Relaxed surfaces of GeSnTa2Ru4 (P-3m1)

Miller indices refer to the conventional cell with roughly a = 4.3 Å, c = 8.0 Å. A slab's termination, or an adsorbate's site, needn't be the most stable one. Unless it was free, the lattice is the bulk crystal's, which may come from another functional.

A (01-12) slab with C added as an adsorbate (1 C, 8 Ge, 32 Ru, 8 Sn and 16 Ta atoms), relaxed in RPBE with the first 33 atoms held:
65
Lattice="8.581 0 0 0 11.2759 0 0 0 26.0783" pbc="T T F"
Sn 2.145 6.492 5.634
Sn 6.436 6.55 5.658
Ru 4.292 8.033 6.59
Ru 8.58 8.033 6.59
Ru 0.003 5.232 6.774
Ru 4.288 5.232 6.774
Ge 4.311 11.018 6.864
Ge 8.561 11.018 6.864
Ta 2.145 3.883 7.295
Ta 2.145 9.231 7.28
Ta 6.436 9.231 7.279
Ru 2.145 0.432 7.965
Ru 6.436 0.473 8.035
Ru 0.127 2.356 8.066
Ru 4.164 2.356 8.066
Ru 2.145 6.499 8.511
Ru 6.436 6.621 8.515
Ge 6.436 2.856 9.05
Ta 4.33 4.891 9.213
Ta 8.542 4.891 9.213
Sn 0.022 7.986 9.324
Sn 4.269 7.986 9.324
Ge 2.145 2.337 9.639
Ru 2.145 9.584 9.782
Ru 6.436 9.584 9.782
Ta 0 0.054 9.898
Ta 4.291 0.054 9.898
Ru 2.145 4.671 10.793
Ru 6.436 4.671 10.793
Ru 0 2.676 10.894
Ru 4.291 2.676 10.894
Ta 2.145 7.293 11.789
Ta 6.436 7.293 11.789
Ru 4.33 9.151 11.84
Ru 8.541 9.139 11.856
Ge 4.294 5.026 12.077
Ge 8.578 5.036 12.094
Sn 2.153 10.683 12.215
Sn 6.44 10.773 12.208
Ru 0.004 0.906 12.738
Ru 4.312 0.917 12.742
Ta 2.139 2.611 12.778
Ta 6.455 2.642 12.934
Ru 4.212 7.123 13.401
Ru 2.152 5.181 13.534
Ru 0.072 7.126 13.462
Ru 6.433 5.267 13.577
Ru 6.464 8.578 14.069
Ta 0.272 9.905 14.54
Ta 4.08 9.907 14.543
Ru 2.157 0.436 14.735
Ru 6.471 0.112 14.87
Ta 4.264 4.706 14.988
Ta 0.024 4.768 15.028
Ru 2.121 3.105 15.283
Ru 6.486 3.2 15.41
Sn 4.377 1.586 15.639
Sn 8.535 1.515 15.751
Ge 2.072 6.537 15.786
Ru 4.373 7.366 15.903
Ru 8.414 7.738 15.964
Ge 6.476 6.071 16.15
Ru 2.244 9.103 16.201
Ta 6.284 9.419 16.444
C 4.203 9.226 16.639

A (01-12) slab with C added as an adsorbate (1 C, 8 Ge, 32 Ru, 8 Sn and 16 Ta atoms), relaxed in RPBE with the first 33 atoms held:
65
Lattice="8.581 0 0 0 11.2759 0 0 0 26.0783" pbc="T T F"
Sn 2.145 6.492 5.634
Sn 6.436 6.55 5.658
Ru 4.292 8.033 6.59
Ru 8.58 8.033 6.59
Ru 0.003 5.232 6.774
Ru 4.288 5.232 6.774
Ge 4.311 11.018 6.864
Ge 8.561 11.018 6.864
Ta 2.145 3.883 7.295
Ta 2.145 9.231 7.28
Ta 6.436 9.231 7.279
Ru 2.145 0.432 7.965
Ru 6.436 0.473 8.035
Ru 0.127 2.356 8.066
Ru 4.164 2.356 8.066
Ru 2.145 6.499 8.511
Ru 6.436 6.621 8.515
Ge 6.436 2.856 9.05
Ta 4.33 4.891 9.213
Ta 8.542 4.891 9.213
Sn 0.022 7.986 9.324
Sn 4.269 7.986 9.324
Ge 2.145 2.337 9.639
Ru 2.145 9.584 9.782
Ru 6.436 9.584 9.782
Ta 0 0.054 9.898
Ta 4.291 0.054 9.898
Ru 2.145 4.671 10.793
Ru 6.436 4.671 10.793
Ru 0 2.676 10.894
Ru 4.291 2.676 10.894
Ta 2.145 7.293 11.789
Ta 6.436 7.293 11.789
Ru 4.33 9.18 11.881
Ru 8.542 9.18 11.881
Ge 4.295 4.985 12.089
Ge 8.577 4.985 12.089
Sn 2.145 10.733 12.192
Sn 6.436 10.769 12.293
Ru 4.31 0.913 12.78
Ru 8.562 0.913 12.779
Ta 2.145 2.728 12.788
Ta 6.436 2.671 12.937
Ru 0.109 7.119 13.373
Ru 4.181 7.119 13.374
Ru 2.145 5.224 13.551
Ru 6.436 5.326 13.555
Ru 6.436 8.412 14.112
Ta 0.235 9.773 14.586
Ta 4.055 9.772 14.586
Ru 2.145 0.541 14.675
Ta 0.024 4.736 14.998
Ta 4.266 4.736 14.998
Ru 6.435 11.096 15.073
Ru 2.145 3.191 15.383
Ru 6.436 3.24 15.46
Sn 4.412 1.564 15.581
Sn 8.46 1.564 15.581
C 2.145 10.252 15.746
Ru 4.296 7.379 15.934
Ru 8.575 7.379 15.934
Ge 6.436 5.97 16.194
Ge 2.145 5.901 16.273
Ru 2.144 8.581 16.461
Ta 6.436 8.936 16.474

A (01-12) slab with C added as an adsorbate (1 C, 8 Ge, 32 Ru, 8 Sn and 16 Ta atoms), relaxed in RPBE with the first 33 atoms held:
65
Lattice="8.581 0 0 0 11.2759 0 0 0 26.0783" pbc="T T F"
Ta 6.436 9.3 7.086
Ru 2.145 9.258 7.348
Ge 6.436 6.287 7.41
Ru 4.356 7.763 7.51
Ru 8.516 7.763 7.51
Ge 2.145 6.583 7.719
Sn 4.358 1.51 7.905
Sn 8.514 1.51 7.905
Ru 2.145 3.028 8.33
Ru 6.436 3.029 8.356
Ta 0 4.758 8.435
Ta 4.291 4.758 8.435
Ru 6.436 11.266 8.684
Ru 2.145 0.406 8.883
Ta 0.276 9.883 9.019
Ta 4.015 9.883 9.019
Ru 6.436 8.488 9.409
Ru 2.145 5.124 9.889
Ru 6.436 5.124 9.889
Ru 0 7.12 9.991
Ru 4.291 7.12 9.991
Ta 2.145 2.503 10.885
Ta 6.436 2.503 10.885
Ru 0 0.757 11.002
Ru 4.291 0.757 11.002
Ge 0 4.898 11.337
Ge 4.291 4.898 11.337
Sn 2.145 10.536 11.337
Sn 6.436 10.536 11.337
Ru 0 9.039 11.672
Ru 4.291 9.039 11.672
Ta 2.145 7.293 11.789
Ta 6.436 7.293 11.789
Ru 0.005 2.666 12.62
Ru 4.31 2.651 12.661
Ru 2.154 4.694 12.703
Ru 6.417 4.709 12.773
Ta 8.565 0.009 13.638
Ta 4.303 11.188 13.621
Ru 2.17 9.561 13.749
Ru 6.413 9.526 13.77
Ge 6.459 2.334 14.017
Ge 2.171 2.392 13.982
Ta 8.573 4.892 14.245
Sn 0.037 7.998 14.18
Ta 4.284 4.946 14.274
Sn 4.253 7.938 14.272
Ru 6.493 6.642 14.945
Ru 2.078 6.474 15
Ru 0.1 2.535 15.445
Ru 4.29 2.269 15.493
Ru 2.066 0.426 15.559
Ru 6.511 0.379 15.571
Ru 6.374 4.137 15.804
Ta 2.135 4.086 16.238
Ta 2.307 9.221 16.247
Ta 6.261 9.156 16.263
C 4.403 3.985 16.419
Ge 8.572 10.659 16.631
Ge 4.286 11.228 16.649
Ru 8.567 5.372 16.718
Ru 4.305 5.9 16.76
Ru 8.574 8.023 16.87
Sn 2.086 6.638 17.953
Sn 6.512 6.577 17.958

A (01-12) slab (8 Ge, 32 Ru, 8 Sn and 16 Ta atoms), relaxed in RPBE with the first 33 atoms held:
64
Lattice="8.581 0 0 0 11.2759 0 0 0 26.0783" pbc="T T F"
Sn 2.145 6.492 5.634
Sn 6.436 6.55 5.658
Ru 4.292 8.033 6.59
Ru 8.58 8.033 6.59
Ru 0.003 5.232 6.774
Ru 4.288 5.232 6.774
Ge 4.311 11.018 6.864
Ge 8.561 11.018 6.864
Ta 2.145 3.883 7.295
Ta 2.145 9.231 7.28
Ta 6.436 9.231 7.279
Ru 2.145 0.432 7.965
Ru 6.436 0.473 8.035
Ru 0.127 2.356 8.066
Ru 4.164 2.356 8.066
Ru 2.145 6.499 8.511
Ru 6.436 6.621 8.515
Ge 6.436 2.856 9.05
Ta 4.33 4.891 9.213
Ta 8.542 4.891 9.213
Sn 0.022 7.986 9.324
Sn 4.269 7.986 9.324
Ge 2.145 2.337 9.639
Ru 2.145 9.584 9.782
Ru 6.436 9.584 9.782
Ta 0 0.054 9.898
Ta 4.291 0.054 9.898
Ru 2.145 4.671 10.793
Ru 6.436 4.671 10.793
Ru 0 2.676 10.894
Ru 4.291 2.676 10.894
Ta 2.145 7.293 11.789
Ta 6.436 7.293 11.789
Ru 4.332 9.172 11.858
Ru 8.539 9.172 11.858
Ge 0 5.014 12.088
Ge 4.29 5.014 12.088
Sn 2.145 10.74 12.189
Sn 6.436 10.8 12.23
Ru 4.3 0.932 12.762
Ru 8.572 0.932 12.762
Ta 2.145 2.673 12.835
Ta 6.436 2.66 12.985
Ru 0.06 7.117 13.397
Ru 4.231 7.116 13.398
Ru 2.145 5.224 13.558
Ru 6.436 5.268 13.562
Ru 6.436 8.551 14.036
Ta 0.319 9.898 14.519
Ta 3.972 9.898 14.519
Ru 2.145 0.497 14.75
Ru 6.435 0.005 14.955
Ta 0.038 4.779 15.027
Ta 4.252 4.779 15.027
Ru 2.145 3.17 15.372
Ru 6.436 3.235 15.453
Sn 4.382 1.557 15.689
Sn 8.49 1.557 15.688
Ru 4.297 7.658 15.9
Ru 8.574 7.658 15.9
Ge 6.436 6.215 16.063
Ge 2.145 6.317 16.07
Ru 2.144 9.2 16.174
Ta 6.436 9.166 16.387

A (01-12) slab with O added as an adsorbate (8 Ge, 1 O, 32 Ru, 8 Sn and 16 Ta atoms), relaxed in RPBE with the first 33 atoms held:
65
Lattice="8.581 0 0 0 11.2759 0 0 0 26.0783" pbc="T T F"
Ta 6.436 9.3 7.086
Ru 2.145 9.258 7.348
Ge 6.436 6.287 7.41
Ru 4.356 7.763 7.51
Ru 8.516 7.763 7.51
Ge 2.145 6.583 7.719
Sn 4.358 1.51 7.905
Sn 8.514 1.51 7.905
Ru 2.145 3.028 8.33
Ru 6.436 3.029 8.356
Ta 0 4.758 8.435
Ta 4.291 4.758 8.435
Ru 6.436 11.266 8.684
Ru 2.145 0.406 8.883
Ta 0.276 9.883 9.019
Ta 4.015 9.883 9.019
Ru 6.436 8.488 9.409
Ru 2.145 5.124 9.889
Ru 6.436 5.124 9.889
Ru 0 7.12 9.991
Ru 4.291 7.12 9.991
Ta 2.145 2.503 10.885
Ta 6.436 2.503 10.885
Ru 0 0.757 11.002
Ru 4.291 0.757 11.002
Ge 0 4.898 11.337
Ge 4.291 4.898 11.337
Sn 2.145 10.536 11.337
Sn 6.436 10.536 11.337
Ru 0 9.039 11.672
Ru 4.291 9.039 11.672
Ta 2.145 7.293 11.789
Ta 6.436 7.293 11.789
Ru 4.287 2.658 12.614
Ru 8.531 2.657 12.664
Ru 6.441 4.717 12.707
Ru 2.144 4.713 12.774
Ta 4.333 11.202 13.624
Ta 8.556 0.031 13.697
Ru 2.165 9.52 13.695
Ru 6.434 9.504 13.719
Ge 2.059 2.37 13.964
Sn 4.275 7.937 14.247
Sn 0.037 7.95 14.206
Ta 4.376 4.858 14.346
Ta 8.545 4.87 14.349
Ge 6.41 2.778 14.372
Ru 6.469 6.589 15.038
Ru 2.141 6.486 15.064
Ru 4.153 2.268 15.388
Ru 2.087 0.355 15.518
Ru 6.484 0.413 15.476
Ru 8.538 2.361 15.609
Ta 2.168 9.182 16.238
Ta 6.412 9.205 16.25
Ta 2.287 3.891 16.262
Ge 4.293 11.045 16.628
Ge 8.573 10.871 16.691
Ru 8.507 5.113 16.786
Ru 4.341 5.288 16.791
Ru 0.001 7.965 16.913
Ru 4.303 8.025 16.977
O 0.765 3.232 17.316
Sn 2.136 6.5 17.913
Sn 6.489 6.581 17.924

A (01-12) slab with O added as an adsorbate (8 Ge, 1 O, 32 Ru, 8 Sn and 16 Ta atoms), relaxed in RPBE with the first 33 atoms held:
65
Lattice="8.581 0 0 0 11.2759 0 0 0 26.0783" pbc="T T F"
Sn 2.145 6.492 5.634
Sn 6.436 6.55 5.658
Ru 4.292 8.033 6.59
Ru 8.58 8.033 6.59
Ru 0.003 5.232 6.774
Ru 4.288 5.232 6.774
Ge 4.311 11.018 6.864
Ge 8.561 11.018 6.864
Ta 2.145 3.883 7.295
Ta 2.145 9.231 7.28
Ta 6.436 9.231 7.279
Ru 2.145 0.432 7.965
Ru 6.436 0.473 8.035
Ru 0.127 2.356 8.066
Ru 4.164 2.356 8.066
Ru 2.145 6.499 8.511
Ru 6.436 6.621 8.515
Ge 6.436 2.856 9.05
Ta 4.33 4.891 9.213
Ta 8.542 4.891 9.213
Sn 0.022 7.986 9.324
Sn 4.269 7.986 9.324
Ge 2.145 2.337 9.639
Ru 2.145 9.584 9.782
Ru 6.436 9.584 9.782
Ta 0 0.054 9.898
Ta 4.291 0.054 9.898
Ru 2.145 4.671 10.793
Ru 6.436 4.671 10.793
Ru 0 2.676 10.894
Ru 4.291 2.676 10.894
Ta 2.145 7.293 11.789
Ta 6.436 7.293 11.789
Ru 4.321 9.161 11.844
Ru 8.548 9.145 11.851
Ge 0.001 5.021 12.081
Ge 4.298 5.011 12.088
Sn 2.146 10.734 12.175
Sn 6.441 10.765 12.224
Ru 4.308 0.919 12.743
Ru 8.575 0.915 12.737
Ta 2.133 2.649 12.811
Ta 6.443 2.641 12.967
Ru 0.062 7.102 13.424
Ru 4.216 7.112 13.429
Ru 2.16 5.19 13.545
Ru 6.438 5.263 13.568
Ru 6.454 8.543 14.095
Ta 0.357 9.845 14.507
Ta 4 9.822 14.466
Ru 2.179 0.449 14.72
Ru 6.448 0.075 14.881
Ta 0.044 4.718 14.995
Ta 4.27 4.818 15.039
Ru 2.149 3.126 15.329
Ru 6.459 3.22 15.432
Sn 4.39 1.547 15.668
Sn 8.523 1.519 15.672
Ge 2.115 6.415 15.943
Ru 8.536 7.654 15.934
Ru 4.333 7.419 15.957
Ge 6.501 6.153 16.085
Ru 2.213 9.222 16.135
Ta 6.474 9.393 16.484
O 4.936 8.976 17.414

A (01-12) slab with O added as an adsorbate (8 Ge, 1 O, 32 Ru, 8 Sn and 16 Ta atoms), relaxed in RPBE with the first 33 atoms held:
65
Lattice="8.581 0 0 0 11.2759 0 0 0 26.0783" pbc="T T F"
Ta 6.436 9.3 7.086
Ru 2.145 9.258 7.348
Ge 6.436 6.287 7.41
Ru 4.356 7.763 7.51
Ru 8.516 7.763 7.51
Ge 2.145 6.583 7.719
Sn 4.358 1.51 7.905
Sn 8.514 1.51 7.905
Ru 2.145 3.028 8.33
Ru 6.436 3.029 8.356
Ta 0 4.758 8.435
Ta 4.291 4.758 8.435
Ru 6.436 11.266 8.684
Ru 2.145 0.406 8.883
Ta 0.276 9.883 9.019
Ta 4.015 9.883 9.019
Ru 6.436 8.488 9.409
Ru 2.145 5.124 9.889
Ru 6.436 5.124 9.889
Ru 0 7.12 9.991
Ru 4.291 7.12 9.991
Ta 2.145 2.503 10.885
Ta 6.436 2.503 10.885
Ru 0 0.757 11.002
Ru 4.291 0.757 11.002
Ge 0 4.898 11.337
Ge 4.291 4.898 11.337
Sn 2.145 10.536 11.337
Sn 6.436 10.536 11.337
Ru 0 9.039 11.672
Ru 4.291 9.039 11.672
Ta 2.145 7.293 11.789
Ta 6.436 7.293 11.789
Ru 4.303 2.65 12.615
Ru 8.569 2.65 12.615
Ru 6.436 4.741 12.742
Ru 2.145 4.753 12.725
Ta 4.305 11.227 13.634
Ta 8.567 11.227 13.634
Ru 2.145 9.509 13.695
Ru 6.436 9.505 13.715
Ge 2.145 2.56 14.061
Sn 0.007 7.918 14.216
Sn 4.283 7.918 14.216
Ge 6.436 2.821 14.393
Ta 0.033 4.778 14.435
Ta 4.258 4.778 14.435
Ru 2.145 6.539 15.038
Ru 6.436 6.572 15.033
Ru 2.145 0.405 15.499
Ru 6.436 0.425 15.476
Ru 0.058 2.263 15.463
Ru 4.232 2.263 15.463
Ta 2.145 9.205 16.214
Ta 6.436 9.2 16.229
Ge 4.298 10.969 16.66
Ge 8.573 10.969 16.66
Ru 4.295 5.164 16.809
Ru 8.577 5.164 16.809
Ta 2.145 3.523 16.86
Ru 0.002 8.017 16.946
Ru 4.288 8.017 16.946
Sn 2.145 6.482 17.856
Sn 6.436 6.53 17.853
O 2.145 2.892 18.493
